Relaxed structures from a DFT study of B on Si's site next to interstitial Na in SiO2 (P3221)

They can include metastable forms, forms that only their symmetry keeps from distorting, and reference structures, such as a clean host or a free molecule. Many lattices were held, and may come from another functional. Learned potentials proposed many of the starting structures, and made any amorphous part.

A supercell with the defect (1 B, 1 Na, 48 O and 23 Si atoms, charge +1, net moment 1 μB), relaxed in r2SCAN:
73
Lattice="0 -8.5203 -5.416 0 8.5203 -5.416 9.8384 0 -5.416" pbc="T T T"
O 8.052 0.614 -13.786
O 8.809 3.098 -13.271
O 6.41 -1.294 -13.078
Si 9.753 4.273 -12.696
Si 9.561 -4.279 -12.622
Si 7.216 -0.004 -12.556
O 8.751 -3.06 -11.966
O 6.195 1.116 -12.004
O 8.838 5.429 -12.039
O 5.515 3.64 -11.545
O 3.31 -0.664 -11.375
O 8.21 -0.514 -11.384
Si 6.12 2.286 -10.896
Si 3.779 -2.092 -10.767
Si 8.72 -1.93 -10.799
Si 8.688 6.514 -10.846
O 7.585 2.534 -10.275
O 7.692 -5.974 -10.178
O 2.629 2.505 -10.235
O 5.226 -1.967 -10.078
O 7.599 5.998 -9.764
O 5.118 1.809 -9.727
O 2.731 -2.593 -9.643
O 7.76 -2.46 -9.619
O 0.232 1.573 -9.636
Si 3.671 2.021 -9.064
Si 8.59 2.079 -9.095
Si 8.636 -6.548 -8.996
Si 1.302 -2.315 -8.962
Si 6.314 -2.285 -8.936
Si 6.237 6.274 -8.945
O 5.633 4.861 -8.455
O 3.147 0.635 -8.438
O 8.164 0.694 -8.397
O 0.863 -3.696 -8.216
O 6.016 -3.659 -8.112
O 3.617 -5.319 -8.013
O 8.571 3.247 -7.969
O 6.323 -1.085 -7.86
O 3.753 3.132 -7.897
O 1.428 -1.22 -7.779
Si 4.735 4.245 -7.254
Si 2.295 0.016 -7.216
Si 7.276 0.039 -7.218
B 5.325 -3.818 -6.962
O 1.362 -7.544 -6.574
O 4.373 -2.873 -6.587
O 1.306 1.115 -6.575
O 3.815 5.385 -6.583
O 6.319 1.144 -6.546
Na 2.622 -4.212 -6.36
O 0.579 -5.083 -6.071
O 8.242 -0.599 -6.084
O 3.31 -0.501 -6.058
O 5.687 3.634 -6.1
O 0.878 3.683 -6.121
Si 1.268 2.274 -5.451
Si 1.17 -6.45 -5.41
Si 3.935 -1.831 -5.412
Si 6.24 2.285 -5.414
O 0.368 -1.715 -4.792
O 2.753 2.4 -4.807
O 0.256 6.697 -4.661
O 2.778 -2.61 -4.543
O 5.203 -1.479 -4.515
O 0.237 1.893 -4.275
O 5.25 1.791 -4.231
Si 1.399 -2.31 -3.705
Si 3.769 1.936 -3.652
O 0.833 -3.686 -3.082
O 3.371 0.592 -2.873
O 1.608 -1.268 -2.501
Si 2.417 -0.095 -1.759

A supercell with the defect (1 B, 1 Na, 48 O and 23 Si atoms, charge +1, net moment 1 μB), relaxed in HSE06:
73
Lattice="0 -8.5203 -5.416 0 8.5203 -5.416 9.8384 0 -5.416" pbc="T T T"
O 8.05 0.629 -13.779
O 8.823 3.105 -13.283
O 6.424 -1.289 -13.084
Si 9.763 4.271 -12.696
Si 9.571 -4.28 -12.62
Si 7.224 -0.003 -12.555
O 8.762 -3.07 -11.955
O 6.204 1.108 -11.99
O 8.849 5.416 -12.028
O 5.536 3.635 -11.551
O 3.317 -0.677 -11.386
O 8.219 -0.524 -11.395
Si 6.122 2.282 -10.893
Si 3.771 -2.1 -10.768
Si 8.717 -1.935 -10.799
Si 8.677 6.503 -10.847
O 7.577 2.53 -10.26
O 7.679 -5.967 -10.168
O 2.615 2.502 -10.223
O 5.205 -1.978 -10.062
O 7.567 5.997 -9.788
O 2.709 -2.593 -9.658
O 0.215 1.569 -9.651
O 5.105 1.811 -9.739
O 7.742 -2.457 -9.634
Si 3.668 2.024 -9.065
Si 8.594 2.082 -9.095
Si 8.632 -6.541 -8.999
Si 1.293 -2.313 -8.961
Si 6.308 -2.278 -8.935
Si 6.227 6.284 -8.945
O 3.151 0.643 -8.432
O 8.178 0.705 -8.384
O 5.627 4.876 -8.447
O 0.872 -3.689 -8.203
O 6.029 -3.639 -8.092
O 3.629 -5.311 -8.028
O 8.588 3.255 -7.98
O 6.327 -1.065 -7.878
O 3.759 3.138 -7.907
O 1.433 -1.213 -7.791
Si 4.735 4.244 -7.255
Si 2.298 0.015 -7.221
Si 7.285 0.04 -7.22
B 5.347 -3.813 -6.943
O 1.374 -7.551 -6.565
O 4.393 -2.88 -6.558
O 1.306 1.103 -6.576
O 3.815 5.371 -6.572
O 6.335 1.138 -6.537
Na 2.633 -4.218 -6.35
O 0.584 -5.094 -6.079
O 8.244 -0.617 -6.098
O 3.31 -0.512 -6.071
O 5.689 3.622 -6.114
O 0.886 3.667 -6.132
Si 1.266 2.262 -5.458
Si 1.167 -6.457 -5.41
Si 3.93 -1.83 -5.405
Si 6.238 2.283 -5.417
O 0.354 -1.715 -4.778
O 2.74 2.389 -4.807
O 0.227 6.689 -4.639
O 2.766 -2.602 -4.549
O 5.18 -1.466 -4.492
O 0.229 1.89 -4.29
O 5.239 1.792 -4.245
Si 1.396 -2.302 -3.703
Si 3.763 1.932 -3.667
O 0.841 -3.673 -3.07
O 3.377 0.609 -2.859
O 1.617 -1.254 -2.511
Si 2.425 -0.093 -1.76

A supercell with the defect (1 B, 1 Na, 48 O and 23 Si atoms, charge +1, net moment 1 μB), relaxed in PBEsol:
73
Lattice="0 -8.5203 -5.416 0 8.5203 -5.416 9.8384 0 -5.416" pbc="T T T"
O 8.03 0.6 -13.805
O 8.803 3.087 -13.246
O 6.403 -1.331 -13.067
Si 9.757 4.277 -12.696
Si 9.535 -4.279 -12.628
Si 7.204 -0.021 -12.561
O 8.836 5.452 -12.063
O 8.719 -3.051 -11.979
O 6.156 1.087 -12.013
O 3.299 -0.64 -11.353
O 8.218 -0.495 -11.38
Si 6.109 2.265 -10.905
Si 3.781 -2.08 -10.765
Si 8.728 -1.923 -10.801
Si 8.698 6.522 -10.846
O 7.591 2.528 -10.307
O 7.709 -5.952 -10.191
O 2.628 2.515 -10.244
O 5.248 -1.948 -10.103
O 5.125 1.802 -9.707
O 7.641 5.962 -9.742
O 2.752 -2.596 -9.617
O 7.787 -2.454 -9.597
O 0.24 1.556 -9.614
Si 3.662 2.019 -9.062
Si 8.578 2.071 -9.1
Si 8.632 -6.549 -8.993
Si 1.304 -2.311 -8.957
Si 6.254 6.246 -8.954
Si 6.318 -2.291 -8.939
O 3.134 0.615 -8.457
O 5.625 4.828 -8.48
O 8.158 0.667 -8.417
O 0.844 -3.708 -8.233
O 6.017 -3.691 -8.15
O 3.715 -5.274 -7.966
O 8.527 3.24 -7.965
O 3.727 3.119 -7.873
O 6.3 -1.1 -7.838
O 1.407 -1.226 -7.749
Si 4.722 4.247 -7.253
Si 2.3 0.013 -7.206
Si 7.263 0.037 -7.216
B 5.272 -3.864 -7.027
O 1.33 -7.538 -6.588
O 4.354 -2.885 -6.635
O 6.306 1.169 -6.572
O 3.796 5.405 -6.601
O 1.331 1.134 -6.549
Na 2.595 -4.209 -6.386
O 5.489 -4.902 -6.15
O 0.553 -5.075 -6.061
O 8.229 -0.579 -6.059
O 3.334 -0.496 -6.054
O 0.887 3.712 -6.099
O 5.678 3.662 -6.079
Si 1.159 -6.449 -5.406
Si 3.956 -1.847 -5.432
Si 1.284 2.3 -5.422
Si 6.243 2.298 -5.415
O 0.395 -1.713 -4.821
O 2.775 2.453 -4.766
O 0.283 6.726 -4.68
O 5.25 -1.493 -4.556
O 2.807 -2.627 -4.539
O 5.27 1.774 -4.222
O 0.249 1.9 -4.247
Si 1.415 -2.316 -3.714
Si 3.804 1.987 -3.596
O 0.843 -3.703 -3.097
O 3.378 0.611 -2.862
O 1.607 -1.268 -2.502
Si 2.41 -0.083 -1.757

A supercell with the defect (1 B, 1 Na, 48 O and 23 Si atoms, charge +1, net moment 1 μB), relaxed in RPBE:
73
Lattice="0 -8.5203 -5.416 0 8.5203 -5.416 9.8384 0 -5.416" pbc="T T T"
O 8.039 0.57 -13.82
O 8.779 3.069 -13.229
O 6.377 -1.323 -13.033
Si 9.735 4.272 -12.691
Si 9.53 -4.277 -12.626
Si 7.197 -0.006 -12.556
O 8.806 5.453 -12.063
O 8.706 -3.034 -12
O 6.158 1.136 -12.038
O 5.524 3.681 -11.506
O 3.283 -0.624 -11.352
O 8.211 -0.472 -11.362
Si 6.137 2.296 -10.897
Si 3.777 -2.072 -10.775
Si 8.725 -1.914 -10.804
Si 8.697 6.529 -10.84
O 2.653 2.506 -10.253
O 7.634 2.533 -10.313
O 7.716 -5.952 -10.195
O 5.257 -1.935 -10.129
O 5.161 1.794 -9.696
O 7.66 5.967 -9.707
O 2.769 -2.609 -9.61
O 7.792 -2.469 -9.596
O 0.256 1.551 -9.607
Si 3.685 2.003 -9.062
Si 8.606 2.055 -9.094
Si 8.636 -6.563 -8.992
Si 1.308 -2.318 -8.966
Si 6.314 -2.288 -8.949
Si 6.259 6.253 -8.932
O 3.162 0.589 -8.46
O 5.634 4.822 -8.472
O 8.183 0.641 -8.424
O 0.836 -3.724 -8.256
O 6.006 -3.691 -8.148
O 3.628 -5.349 -7.992
O 3.728 3.105 -7.864
O 8.527 3.217 -7.944
O 6.284 -1.09 -7.85
O 1.407 -1.242 -7.742
Si 2.296 0.012 -7.209
Si 7.259 0.043 -7.223
Si 4.716 4.247 -7.246
B 5.315 -3.814 -6.979
O 1.316 -7.51 -6.615
O 4.362 -2.844 -6.625
O 1.297 1.14 -6.593
O 6.296 1.192 -6.601
O 3.772 5.413 -6.619
Na 2.603 -4.183 -6.395
O 0.872 3.725 -6.084
O 0.552 -5.046 -6.034
O 8.212 -0.567 -6.043
O 3.317 -0.468 -6.023
O 5.666 3.682 -6.046
Si 1.167 -6.438 -5.407
Si 3.956 -1.82 -5.402
Si 1.282 2.293 -5.442
Si 6.242 2.3 -5.414
O 0.402 -1.707 -4.831
O 2.801 2.433 -4.834
O 0.303 6.74 -4.702
O 2.818 -2.617 -4.497
O 5.267 -1.468 -4.542
O 5.282 1.742 -4.215
O 0.288 1.878 -4.229
Si 1.398 -2.322 -3.7
Si 3.787 1.924 -3.639
O 0.821 -3.727 -3.109
O 3.346 0.536 -2.922
O 1.536 -1.289 -2.46
Si 2.378 -0.092 -1.765
